Relaxed structures from a DFT study of these cases:
- a single Rh adatom on bare θ-TaN(0001), ending in Ta
- a 2-atom Rh cluster on bare θ-TaN(0001), ending in Ta
- a 3-atom Rh cluster on bare θ-TaN(0001), ending in Ta
- a 4-atom Rh cluster on bare θ-TaN(0001), ending in Ta
- a 5-atom Rh cluster on bare θ-TaN(0001), ending in Ta
- a 6-atom Rh cluster on bare θ-TaN(0001), ending in Ta

They can include metastable forms and reference structures, such as a clean host or a free molecule. Learned potentials proposed many of the starting structures, and made any amorphous part.

A slab (N36RhTa48), relaxed in PBEsol with the first 36 atoms held:
85
Lattice="10.1499 0 0 -5.0749 8.79 0 0 0 27.1" pbc="T T F"
Ta 0 0 2
Ta 5.075 0 2
Ta 2.537 1.465 2
Ta 7.612 1.465 2
Ta 0 2.93 2
Ta 5.075 2.93 2
Ta -2.538 4.395 2
Ta 2.537 4.395 2
Ta 0 5.86 2
Ta 5.075 5.86 2
Ta -2.538 7.325 2
Ta 2.537 7.325 2
N 3.383 0 3.44
N 8.458 0 3.44
N 0.846 1.465 3.44
N 5.921 1.465 3.44
N -1.692 2.93 3.44
N 3.383 2.93 3.44
N 0.846 4.395 3.44
N 5.921 4.395 3.44
N -1.692 5.86 3.44
N 3.383 5.86 3.44
N -4.229 7.325 3.44
N 0.846 7.325 3.44
Ta 0 0 4.88
Ta 5.075 0 4.88
Ta 2.537 1.465 4.88
Ta 7.612 1.465 4.88
Ta 0 2.93 4.88
Ta 5.075 2.93 4.88
Ta -2.538 4.395 4.88
Ta 2.537 4.395 4.88
Ta 0 5.86 4.88
Ta 5.075 5.86 4.88
Ta -2.538 7.325 4.88
Ta 2.537 7.325 4.88
N 3.382 0 6.317
N 8.458 0 6.317
N 0.844 1.467 6.316
N 5.919 1.463 6.316
N -1.692 2.93 6.317
N 3.383 2.93 6.317
N 0.846 4.395 6.316
N 5.92 4.395 6.317
N -1.692 5.86 6.32
N 3.386 5.86 6.316
N -4.229 7.325 6.317
N 0.846 7.325 6.316
Ta -0.001 0.003 7.755
Ta 2.535 1.467 7.756
Ta 7.61 1.463 7.755
Ta -0.002 2.934 7.758
Ta 5.074 2.927 7.755
Ta 2.54 4.396 7.756
Ta 7.611 4.394 7.759
Ta 0.002 5.86 7.757
Ta 5.079 5.86 7.759
Ta -2.539 7.327 7.758
Ta 2.54 7.324 7.756
Ta -0.002 8.787 7.758
N 3.38 0.013 9.161
N 8.458 0 9.156
N 0.838 1.479 9.171
N 5.912 1.451 9.171
N 3.383 2.93 9.156
N 8.455 2.918 9.162
N 0.859 4.391 9.161
N 5.911 4.386 9.162
N -1.692 5.86 9.176
N 3.399 5.86 9.173
N 0.859 7.33 9.161
N 5.911 7.334 9.162
Ta 10.138 0.017 10.612
Ta 7.603 1.448 10.612
Ta 2.528 1.483 10.613
Ta -0.006 2.94 10.623
Ta 5.064 2.914 10.612
Ta 2.557 4.394 10.614
Ta 7.605 4.382 10.638
Ta 0.017 5.86 10.635
Ta 5.087 5.86 10.625
Ta -2.545 7.339 10.637
Ta 2.557 7.327 10.614
Ta -0.006 8.78 10.623
Rh -1.686 5.861 12.47

A slab (N36RhTa48, net moment 5.2 μB), relaxed in r2SCAN+rVV10 with the first 36 atoms held:
85
Lattice="10.1499 0 0 -5.0749 8.79 0 0 0 27.1" pbc="T T F"
Ta 0 0 2
Ta 5.075 0 2
Ta 2.537 1.465 2
Ta 7.612 1.465 2
Ta 0 2.93 2
Ta 5.075 2.93 2
Ta -2.538 4.395 2
Ta 2.537 4.395 2
Ta 0 5.86 2
Ta 5.075 5.86 2
Ta -2.538 7.325 2
Ta 2.537 7.325 2
N 3.383 0 3.44
N 8.458 0 3.44
N 0.846 1.465 3.44
N 5.921 1.465 3.44
N -1.692 2.93 3.44
N 3.383 2.93 3.44
N 0.846 4.395 3.44
N 5.921 4.395 3.44
N -1.692 5.86 3.44
N 3.383 5.86 3.44
N -4.229 7.325 3.44
N 0.846 7.325 3.44
Ta 0 0 4.88
Ta 5.075 0 4.88
Ta 2.537 1.465 4.88
Ta 7.612 1.465 4.88
Ta 0 2.93 4.88
Ta 5.075 2.93 4.88
Ta -2.538 4.395 4.88
Ta 2.537 4.395 4.88
Ta 0 5.86 4.88
Ta 5.075 5.86 4.88
Ta -2.538 7.325 4.88
Ta 2.537 7.325 4.88
N 3.382 0 6.323
N 8.458 0 6.323
N 0.844 1.467 6.321
N 5.919 1.463 6.321
N 3.383 2.93 6.323
N 8.457 2.93 6.323
N 0.846 4.396 6.323
N 5.92 4.395 6.323
N -1.692 5.86 6.326
N 3.386 5.86 6.321
N -4.229 7.326 6.323
N 0.846 7.324 6.322
Ta -0.001 0.003 7.767
Ta 2.535 1.467 7.767
Ta 7.61 1.463 7.766
Ta -0.003 2.934 7.769
Ta 5.074 2.927 7.767
Ta 2.54 4.396 7.767
Ta 7.611 4.394 7.771
Ta 0.001 5.86 7.77
Ta 5.079 5.86 7.77
Ta -2.539 7.326 7.771
Ta 2.54 7.324 7.767
Ta -0.003 8.786 7.769
N 3.379 0.013 9.176
N 8.457 0 9.173
N 0.837 1.479 9.186
N 5.912 1.451 9.186
N 3.382 2.93 9.173
N 8.454 2.917 9.176
N 0.859 4.391 9.176
N 5.911 4.385 9.177
N -1.692 5.86 9.197
N 3.399 5.86 9.188
N 0.859 7.329 9.176
N 5.911 7.335 9.177
Ta -0.012 0.019 10.641
Ta 7.601 1.446 10.64
Ta 2.526 1.484 10.641
Ta 5.063 2.911 10.641
Ta 2.558 4.395 10.642
Ta 2.558 7.325 10.642
Ta -0.007 2.941 10.65
Ta 7.604 4.38 10.669
Ta 0.018 5.86 10.667
Ta 5.088 5.86 10.652
Ta -2.546 7.34 10.669
Ta -0.007 8.779 10.65
Rh -1.687 5.86 12.505

A slab (N36RhTa48), relaxed in RPBE with the first 36 atoms held:
85
Lattice="10.1499 0 0 -5.0749 8.79 0 0 0 27.1" pbc="T T F"
Ta 0 0 2
Ta 5.075 0 2
Ta 2.537 1.465 2
Ta 7.612 1.465 2
Ta 0 2.93 2
Ta 5.075 2.93 2
Ta -2.538 4.395 2
Ta 2.537 4.395 2
Ta 0 5.86 2
Ta 5.075 5.86 2
Ta -2.538 7.325 2
Ta 2.537 7.325 2
N 3.383 0 3.44
N 8.458 0 3.44
N 0.846 1.465 3.44
N 5.921 1.465 3.44
N -1.692 2.93 3.44
N 3.383 2.93 3.44
N 0.846 4.395 3.44
N 5.921 4.395 3.44
N -1.692 5.86 3.44
N 3.383 5.86 3.44
N -4.229 7.325 3.44
N 0.846 7.325 3.44
Ta 0 0 4.88
Ta 5.075 0 4.88
Ta 2.537 1.465 4.88
Ta 7.612 1.465 4.88
Ta 0 2.93 4.88
Ta 5.075 2.93 4.88
Ta -2.538 4.395 4.88
Ta 2.537 4.395 4.88
Ta 0 5.86 4.88
Ta 5.075 5.86 4.88
Ta -2.538 7.325 4.88
Ta 2.537 7.325 4.88
N 3.383 0 6.345
N 8.458 0 6.346
N 0.844 1.467 6.344
N 5.919 1.463 6.344
N -1.692 2.93 6.345
N 3.383 2.93 6.346
N 0.846 4.396 6.345
N 5.921 4.395 6.345
N -1.692 5.86 6.349
N 3.386 5.86 6.344
N -4.229 7.325 6.345
N 0.846 7.324 6.345
Ta -0.001 0.003 7.81
Ta 2.535 1.467 7.81
Ta 7.61 1.464 7.81
Ta -0.002 2.934 7.813
Ta 5.074 2.928 7.81
Ta 2.54 4.396 7.81
Ta 7.612 4.394 7.815
Ta 0.001 5.86 7.815
Ta 5.079 5.86 7.813
Ta -2.538 7.326 7.815
Ta 2.54 7.324 7.81
Ta -0.002 8.786 7.813
N 3.379 0.012 9.245
N 8.458 0 9.239
N 3.383 2.93 9.239
N 8.454 2.918 9.245
N 0.858 4.392 9.245
N 5.912 4.386 9.245
N 0.858 7.328 9.245
N 5.912 7.334 9.245
N 0.838 1.478 9.255
N 5.913 1.452 9.255
N -1.692 5.86 9.265
N 3.398 5.86 9.255
Ta 10.138 0.017 10.725
Ta 7.604 1.446 10.725
Ta 2.529 1.484 10.725
Ta -0.004 2.938 10.735
Ta 5.063 2.913 10.725
Ta 2.558 4.393 10.725
Ta 5.083 5.86 10.735
Ta 2.558 7.327 10.725
Ta -0.004 8.783 10.735
Ta 7.603 4.38 10.755
Ta 0.018 5.86 10.755
Ta -2.547 7.34 10.755
Rh -1.692 5.86 12.645

A slab (N36Rh2Ta48), relaxed in PBEsol with the first 36 atoms held:
86
Lattice="10.1499 0 0 -5.0749 8.79 0 0 0 27.1" pbc="T T F"
Ta 0 0 2
Ta 5.075 0 2
Ta 2.537 1.465 2
Ta 7.612 1.465 2
Ta 0 2.93 2
Ta 5.075 2.93 2
Ta -2.538 4.395 2
Ta 2.537 4.395 2
Ta 0 5.86 2
Ta 5.075 5.86 2
Ta -2.538 7.325 2
Ta 2.537 7.325 2
N 3.383 0 3.44
N 8.458 0 3.44
N 0.846 1.465 3.44
N 5.921 1.465 3.44
N -1.692 2.93 3.44
N 3.383 2.93 3.44
N 0.846 4.395 3.44
N 5.921 4.395 3.44
N -1.692 5.86 3.44
N 3.383 5.86 3.44
N -4.229 7.325 3.44
N 0.846 7.325 3.44
Ta 0 0 4.88
Ta 5.075 0 4.88
Ta 2.537 1.465 4.88
Ta 7.612 1.465 4.88
Ta 0 2.93 4.88
Ta 5.075 2.93 4.88
Ta -2.538 4.395 4.88
Ta 2.537 4.395 4.88
Ta 0 5.86 4.88
Ta 5.075 5.86 4.88
Ta -2.538 7.325 4.88
Ta 2.537 7.325 4.88
N 8.457 0.001 6.315
N 0.848 1.464 6.316
N 5.921 1.464 6.319
N -1.69 2.93 6.315
N 3.383 2.93 6.315
N 0.848 4.396 6.316
N 5.92 4.396 6.319
N -1.693 5.859 6.315
N 3.382 5.863 6.316
N -4.229 7.324 6.317
N 0.845 7.326 6.317
N -1.693 8.788 6.316
Ta 0 0 7.755
Ta 2.539 1.463 7.755
Ta 7.613 1.467 7.757
Ta 0.004 2.93 7.753
Ta 5.075 2.93 7.755
Ta -2.537 4.393 7.757
Ta 2.538 4.397 7.755
Ta 0 5.86 7.755
Ta 5.072 5.863 7.758
Ta -2.54 7.321 7.758
Ta 2.535 7.329 7.758
Ta -0.003 8.787 7.758
N 8.461 0.003 9.162
N 0.856 1.464 9.164
N 5.914 1.461 9.172
N -1.67 2.93 9.151
N 3.368 2.93 9.155
N 0.855 4.396 9.164
N 5.913 4.4 9.172
N -1.689 5.857 9.162
N 3.366 5.874 9.168
N -4.233 7.334 9.159
N 0.841 7.316 9.159
N -1.71 8.776 9.168
Ta 0.009 0.006 10.611
Ta 2.536 1.447 10.615
Ta 7.633 1.467 10.64
Ta 0.027 2.93 10.611
Ta 5.04 2.93 10.628
Ta -2.517 4.393 10.639
Ta 2.536 4.413 10.615
Ta 0.009 5.854 10.612
Ta 5.054 5.862 10.639
Ta -2.553 7.301 10.627
Ta 2.522 7.349 10.626
Ta -0.021 8.788 10.639
Rh 5.988 1.448 12.483
Rh 5.988 4.41 12.483

A slab (N36Rh2Ta48, net moment 4 μB), relaxed in r2SCAN+rVV10 with the first 36 atoms held:
86
Lattice="10.1499 0 0 -5.0749 8.79 0 0 0 27.1" pbc="T T F"
Ta 0 0 2
Ta 5.075 0 2
Ta 2.537 1.465 2
Ta 7.612 1.465 2
Ta 0 2.93 2
Ta 5.075 2.93 2
Ta -2.538 4.395 2
Ta 2.537 4.395 2
Ta 0 5.86 2
Ta 5.075 5.86 2
Ta -2.538 7.325 2
Ta 2.537 7.325 2
N 3.383 0 3.44
N 8.458 0 3.44
N 0.846 1.465 3.44
N 5.921 1.465 3.44
N -1.692 2.93 3.44
N 3.383 2.93 3.44
N 0.846 4.395 3.44
N 5.921 4.395 3.44
N -1.692 5.86 3.44
N 3.383 5.86 3.44
N -4.229 7.325 3.44
N 0.846 7.325 3.44
Ta 0 0 4.88
Ta 5.075 0 4.88
Ta 2.537 1.465 4.88
Ta 7.612 1.465 4.88
Ta 0 2.93 4.88
Ta 5.075 2.93 4.88
Ta -2.538 4.395 4.88
Ta 2.537 4.395 4.88
Ta 0 5.86 4.88
Ta 5.075 5.86 4.88
Ta -2.538 7.325 4.88
Ta 2.537 7.325 4.88
N 8.457 0.001 6.32
N 0.847 1.464 6.321
N 5.92 1.464 6.325
N -1.69 2.93 6.321
N 3.383 2.93 6.32
N 0.847 4.396 6.32
N 5.92 4.396 6.325
N -1.693 5.859 6.32
N 3.382 5.863 6.322
N 0.845 7.326 6.323
N 5.92 7.324 6.323
N -1.693 8.787 6.322
Ta 10.149 -0.001 7.766
Ta 2.538 1.463 7.766
Ta 7.613 1.467 7.769
Ta 0.004 2.93 7.764
Ta 5.075 2.93 7.769
Ta 2.538 4.397 7.766
Ta 7.613 4.393 7.769
Ta -0.001 5.86 7.766
Ta 5.072 5.862 7.771
Ta -2.54 7.321 7.77
Ta 2.534 7.329 7.77
Ta -0.003 8.788 7.771
N 8.461 0.003 9.177
N 0.854 1.464 9.18
N 5.913 1.462 9.193
N -1.669 2.93 9.167
N 3.368 2.93 9.169
N 0.854 4.396 9.18
N 5.913 4.398 9.193
N -1.688 5.857 9.177
N 3.364 5.875 9.183
N -4.234 7.333 9.176
N 0.841 7.316 9.176
N -1.711 8.776 9.183
Ta 0.01 0.007 10.641
Ta 2.537 1.445 10.641
Ta 0.032 2.93 10.639
Ta 2.537 4.415 10.641
Ta 0.01 5.853 10.64
Ta 5.049 0.001 10.668
Ta 7.637 1.466 10.667
Ta 5.035 2.93 10.66
Ta -2.513 4.394 10.667
Ta 5.049 5.859 10.668
Ta -2.556 7.299 10.654
Ta 2.519 7.352 10.655
Rh 5.999 1.441 12.519
Rh 5.999 4.419 12.519

A slab (N36Rh2Ta48), relaxed in RPBE with the first 36 atoms held:
86
Lattice="10.1499 0 0 -5.0749 8.79 0 0 0 27.1" pbc="T T F"
Ta 0 0 2
Ta 5.075 0 2
Ta 2.537 1.465 2
Ta 7.612 1.465 2
Ta 0 2.93 2
Ta 5.075 2.93 2
Ta -2.538 4.395 2
Ta 2.537 4.395 2
Ta 0 5.86 2
Ta 5.075 5.86 2
Ta -2.538 7.325 2
Ta 2.537 7.325 2
N 3.383 0 3.44
N 8.458 0 3.44
N 0.846 1.465 3.44
N 5.921 1.465 3.44
N -1.692 2.93 3.44
N 3.383 2.93 3.44
N 0.846 4.395 3.44
N 5.921 4.395 3.44
N -1.692 5.86 3.44
N 3.383 5.86 3.44
N -4.229 7.325 3.44
N 0.846 7.325 3.44
Ta 0 0 4.88
Ta 5.075 0 4.88
Ta 2.537 1.465 4.88
Ta 7.612 1.465 4.88
Ta 0 2.93 4.88
Ta 5.075 2.93 4.88
Ta -2.538 4.395 4.88
Ta 2.537 4.395 4.88
Ta 0 5.86 4.88
Ta 5.075 5.86 4.88
Ta -2.538 7.325 4.88
Ta 2.537 7.325 4.88
N 8.457 0.001 6.343
N 0.847 1.464 6.343
N 5.92 1.465 6.348
N -1.691 2.93 6.344
N 3.384 2.93 6.344
N 0.847 4.396 6.343
N 5.92 4.395 6.348
N -1.693 5.859 6.343
N 3.383 5.862 6.344
N 0.845 7.326 6.345
N 5.92 7.324 6.345
N -1.692 8.788 6.344
Ta 10.149 -0.001 7.809
Ta 2.539 1.464 7.81
Ta 7.612 1.467 7.814
Ta 0.003 2.93 7.807
Ta 5.076 2.93 7.816
Ta 2.539 4.396 7.81
Ta 7.612 4.393 7.814
Ta -0.001 5.86 7.809
Ta 5.073 5.862 7.815
Ta -2.54 7.321 7.813
Ta 2.535 7.329 7.813
Ta -0.002 8.788 7.815
N 8.46 0.003 9.245
N 0.854 1.464 9.247
N -1.671 2.93 9.235
N 3.372 2.93 9.241
N 0.854 4.396 9.246
N -1.69 5.857 9.245
N -4.234 7.334 9.242
N 0.841 7.316 9.242
N 5.913 1.461 9.263
N 5.913 4.399 9.263
N 3.366 5.874 9.251
N -1.709 8.776 9.251
Ta 0.008 0.007 10.723
Ta 2.535 1.448 10.723
Ta 0.026 2.93 10.722
Ta 2.535 4.412 10.723
Ta 0.008 5.854 10.722
Ta -2.554 7.302 10.736
Ta 2.521 7.348 10.737
Ta 7.633 1.466 10.753
Ta 5.044 2.93 10.757
Ta -2.517 4.395 10.754
Ta 5.051 5.864 10.752
Ta -0.024 8.786 10.752
Rh 6.002 1.416 12.66
Rh 6.002 4.445 12.661

A slab (N36Rh3Ta48), relaxed in PBEsol with the first 36 atoms held:
87
Lattice="10.1499 0 0 -5.0749 8.79 0 0 0 27.1" pbc="T T F"
Ta 0 0 2
Ta 5.075 0 2
Ta 2.537 1.465 2
Ta 7.612 1.465 2
Ta 0 2.93 2
Ta 5.075 2.93 2
Ta -2.538 4.395 2
Ta 2.537 4.395 2
Ta 0 5.86 2
Ta 5.075 5.86 2
Ta -2.538 7.325 2
Ta 2.537 7.325 2
N 3.383 0 3.44
N 8.458 0 3.44
N 0.846 1.465 3.44
N 5.921 1.465 3.44
N -1.692 2.93 3.44
N 3.383 2.93 3.44
N 0.846 4.395 3.44
N 5.921 4.395 3.44
N -1.692 5.86 3.44
N 3.383 5.86 3.44
N -4.229 7.325 3.44
N 0.846 7.325 3.44
Ta 0 0 4.88
Ta 5.075 0 4.88
Ta 2.537 1.465 4.88
Ta 7.612 1.465 4.88
Ta 0 2.93 4.88
Ta 5.075 2.93 4.88
Ta -2.538 4.395 4.88
Ta 2.537 4.395 4.88
Ta 0 5.86 4.88
Ta 5.075 5.86 4.88
Ta -2.538 7.325 4.88
Ta 2.537 7.325 4.88
N 3.382 0.002 6.313
N 0.847 1.466 6.315
N 5.921 1.465 6.318
N -1.692 2.928 6.314
N 3.383 2.932 6.314
N 0.846 4.395 6.318
N 5.922 4.394 6.315
N -1.693 5.859 6.313
N 3.383 5.862 6.314
N -4.229 7.325 6.315
N 0.847 7.325 6.317
N 3.383 8.788 6.314
Ta 0.001 0.001 7.754
Ta 5.073 0 7.754
Ta 2.537 1.468 7.756
Ta 7.614 1.463 7.756
Ta 0 2.929 7.758
Ta 5.074 2.931 7.758
Ta 2.539 4.397 7.756
Ta 7.612 4.392 7.757
Ta -0.002 5.86 7.754
Ta 5.076 5.859 7.754
Ta -2.539 7.325 7.753
Ta 2.537 7.325 7.763
N 3.358 0.007 9.159
N 0.852 1.458 9.165
N 5.916 1.47 9.166
N 3.381 2.933 9.157
N 8.456 2.928 9.157
N 0.841 4.39 9.166
N 5.927 4.403 9.165
N -1.717 5.854 9.159
N 3.397 5.867 9.159
N -4.226 7.325 9.158
N 0.829 7.325 9.167
N 3.396 8.783 9.159
Ta 2.53 1.486 10.624
Ta 7.628 1.457 10.638
Ta 0.002 2.94 10.642
Ta 5.077 2.92 10.642
Ta 2.553 4.403 10.638
Ta 7.605 4.374 10.624
Ta -0.049 5.862 10.629
Ta 5.093 5.863 10.61
Ta -2.554 7.325 10.61
Ta -5.057 8.788 10.61
Ta -0.049 8.789 10.629
Ta 2.539 7.325 10.668
Rh 6.008 1.426 12.49
Rh 0.933 4.434 12.49
Rh 0.885 7.325 12.509

A slab (N36Rh3Ta48, net moment 4 μB), relaxed in r2SCAN+rVV10 with the first 36 atoms held:
87
Lattice="10.1499 0 0 -5.0749 8.79 0 0 0 27.1" pbc="T T F"
Ta 0 0 2
Ta 5.075 0 2
Ta 2.537 1.465 2
Ta 7.612 1.465 2
Ta 0 2.93 2
Ta 5.075 2.93 2
Ta -2.538 4.395 2
Ta 2.537 4.395 2
Ta 0 5.86 2
Ta 5.075 5.86 2
Ta -2.538 7.325 2
Ta 2.537 7.325 2
N 3.383 0 3.44
N 8.458 0 3.44
N 0.846 1.465 3.44
N 5.921 1.465 3.44
N -1.692 2.93 3.44
N 3.383 2.93 3.44
N 0.846 4.395 3.44
N 5.921 4.395 3.44
N -1.692 5.86 3.44
N 3.383 5.86 3.44
N -4.229 7.325 3.44
N 0.846 7.325 3.44
Ta 0 0 4.88
Ta 5.075 0 4.88
Ta 2.537 1.465 4.88
Ta 7.612 1.465 4.88
Ta 0 2.93 4.88
Ta 5.075 2.93 4.88
Ta -2.538 4.395 4.88
Ta 2.537 4.395 4.88
Ta 0 5.86 4.88
Ta 5.075 5.86 4.88
Ta -2.538 7.325 4.88
Ta 2.537 7.325 4.88
N 3.382 0.001 6.319
N 0.847 1.466 6.32
N 5.92 1.465 6.324
N -1.692 2.928 6.319
N 3.383 2.932 6.319
N 0.846 4.395 6.324
N 5.921 4.394 6.32
N -1.693 5.859 6.319
N 3.383 5.862 6.32
N -4.229 7.325 6.319
N 0.846 7.325 6.323
N 3.383 8.788 6.32
Ta 0 0.001 7.764
Ta 5.074 0 7.767
Ta 2.537 1.468 7.767
Ta 7.613 1.463 7.768
Ta 0 2.929 7.77
Ta 5.074 2.931 7.77
Ta 2.538 4.397 7.768
Ta 7.612 4.392 7.767
Ta -0.001 5.86 7.767
Ta 5.075 5.859 7.764
Ta -2.539 7.325 7.763
Ta 2.537 7.325 7.775
N 3.358 0.006 9.174
N 0.852 1.458 9.182
N 5.916 1.469 9.186
N 3.38 2.932 9.172
N 8.455 2.928 9.173
N 0.841 4.391 9.186
N 5.927 4.402 9.182
N -1.717 5.854 9.174
N 3.397 5.867 9.175
N -4.226 7.325 9.175
N 0.83 7.325 9.189
N 3.397 8.783 9.175
Ta 2.53 1.485 10.65
Ta 7.605 4.374 10.65
Ta 5.095 5.863 10.638
Ta -2.553 7.325 10.635
Ta -5.055 8.787 10.637
Ta 7.629 1.458 10.664
Ta -0.001 2.941 10.671
Ta 5.074 2.919 10.671
Ta 2.554 4.402 10.664
Ta -0.054 5.862 10.659
Ta 2.542 7.325 10.697
Ta -0.054 8.788 10.659
Rh 6.019 1.429 12.524
Rh 0.944 4.43 12.524
Rh 0.891 7.325 12.544

A slab (N36Rh3Ta48), relaxed in RPBE with the first 36 atoms held:
87
Lattice="10.1499 0 0 -5.0749 8.79 0 0 0 27.1" pbc="T T F"
Ta 0 0 2
Ta 5.075 0 2
Ta 2.537 1.465 2
Ta 7.612 1.465 2
Ta 0 2.93 2
Ta 5.075 2.93 2
Ta -2.538 4.395 2
Ta 2.537 4.395 2
Ta 0 5.86 2
Ta 5.075 5.86 2
Ta -2.538 7.325 2
Ta 2.537 7.325 2
N 3.383 0 3.44
N 8.458 0 3.44
N 0.846 1.465 3.44
N 5.921 1.465 3.44
N -1.692 2.93 3.44
N 3.383 2.93 3.44
N 0.846 4.395 3.44
N 5.921 4.395 3.44
N -1.692 5.86 3.44
N 3.383 5.86 3.44
N -4.229 7.325 3.44
N 0.846 7.325 3.44
Ta 0 0 4.88
Ta 5.075 0 4.88
Ta 2.537 1.465 4.88
Ta 7.612 1.465 4.88
Ta 0 2.93 4.88
Ta 5.075 2.93 4.88
Ta -2.538 4.395 4.88
Ta 2.537 4.395 4.88
Ta 0 5.86 4.88
Ta 5.075 5.86 4.88
Ta -2.538 7.325 4.88
Ta 2.537 7.325 4.88
N 3.383 0.001 6.341
N 0.846 1.466 6.342
N 5.92 1.464 6.346
N 3.383 2.932 6.341
N 8.458 2.928 6.341
N 0.845 4.396 6.346
N 5.921 4.394 6.342
N -1.692 5.859 6.341
N 3.383 5.862 6.342
N -4.229 7.325 6.342
N 0.846 7.325 6.346
N 3.383 8.788 6.342
Ta 0 0 7.807
Ta 5.074 0 7.814
Ta 2.537 1.467 7.81
Ta 7.613 1.463 7.812
Ta -0.001 2.929 7.812
Ta 5.074 2.931 7.812
Ta 2.538 4.397 7.812
Ta 7.612 4.393 7.81
Ta -0.001 5.86 7.814
Ta 5.075 5.86 7.807
Ta -2.538 7.325 7.807
Ta 2.537 7.325 7.819
N 3.359 0.006 9.244
N 0.852 1.456 9.246
N 3.38 2.932 9.239
N 8.455 2.928 9.239
N 5.927 4.404 9.246
N -1.716 5.854 9.244
N 3.396 5.867 9.242
N -4.226 7.325 9.241
N 3.396 8.783 9.242
N 5.916 1.472 9.253
N 0.841 4.388 9.253
N 0.832 7.325 9.258
Ta 2.529 1.483 10.732
Ta 7.604 4.377 10.732
Ta 5.092 5.863 10.719
Ta -2.553 7.325 10.719
Ta -5.058 8.787 10.719
Ta 5.029 0.002 10.753
Ta 7.625 1.459 10.751
Ta -0.003 2.934 10.752
Ta 5.072 2.926 10.752
Ta 2.55 4.401 10.751
Ta -0.046 5.858 10.753
Ta 2.539 7.325 10.783
Rh 6.016 1.462 12.661
Rh 0.941 4.397 12.661
Rh 0.896 7.325 12.685

A slab (N36Rh4Ta48), relaxed in PBEsol with the first 36 atoms held:
88
Lattice="10.1499 0 0 -5.0749 8.79 0 0 0 27.1" pbc="T T F"
Ta 0 0 2
Ta 5.075 0 2
Ta 2.537 1.465 2
Ta 7.612 1.465 2
Ta 0 2.93 2
Ta 5.075 2.93 2
Ta -2.538 4.395 2
Ta 2.537 4.395 2
Ta 0 5.86 2
Ta 5.075 5.86 2
Ta -2.538 7.325 2
Ta 2.537 7.325 2
N 3.383 0 3.44
N 8.458 0 3.44
N 0.846 1.465 3.44
N 5.921 1.465 3.44
N -1.692 2.93 3.44
N 3.383 2.93 3.44
N 0.846 4.395 3.44
N 5.921 4.395 3.44
N -1.692 5.86 3.44
N 3.383 5.86 3.44
N -4.229 7.325 3.44
N 0.846 7.325 3.44
Ta 0 0 4.88
Ta 5.075 0 4.88
Ta 2.537 1.465 4.88
Ta 7.612 1.465 4.88
Ta 0 2.93 4.88
Ta 5.075 2.93 4.88
Ta -2.538 4.395 4.88
Ta 2.537 4.395 4.88
Ta 0 5.86 4.88
Ta 5.075 5.86 4.88
Ta -2.538 7.325 4.88
Ta 2.537 7.325 4.88
N 3.382 0 6.313
N 8.456 0 6.312
N 0.847 1.464 6.317
N 5.921 1.465 6.315
N -1.692 2.93 6.311
N 3.384 2.927 6.313
N 0.847 4.395 6.316
N 5.922 4.395 6.316
N -1.691 5.863 6.313
N 3.383 5.86 6.311
N -4.229 7.326 6.317
N 0.846 7.325 6.315
Ta 5.073 0 7.754
Ta 10.148 0 7.754
Ta 2.538 1.464 7.761
Ta 7.609 1.466 7.755
Ta 0.001 2.928 7.753
Ta 5.076 2.929 7.757
Ta -2.535 4.397 7.753
Ta 2.54 4.393 7.753
Ta 0.001 5.861 7.757
Ta 5.076 5.862 7.753
Ta -2.537 7.326 7.761
Ta 2.534 7.324 7.755
N 8.447 2.928 9.147
N 3.372 5.862 9.147
N 3.389 0 9.164
N 8.425 0 9.166
N 0.833 1.463 9.164
N 5.922 1.457 9.163
N 3.389 2.923 9.152
N 0.853 4.399 9.172
N 5.927 4.391 9.173
N -1.686 5.867 9.152
N 0.847 7.333 9.162
N 5.907 7.327 9.164
Ta 5.084 -0.001 10.606
Ta 10.089 0 10.632
Ta 7.597 1.477 10.62
Ta -0.03 2.921 10.631
Ta 5.08 2.948 10.645
Ta -2.511 4.4 10.631
Ta 2.563 4.391 10.632
Ta 0.005 5.842 10.643
Ta 5.045 5.869 10.631
Ta 2.523 7.312 10.619
Ta 2.544 1.458 10.662
Ta -2.532 7.333 10.661
Rh 0.915 1.437 12.508
Rh 0.936 4.35 12.493
Rh 6.011 4.439 12.493
Rh -4.158 7.352 12.508
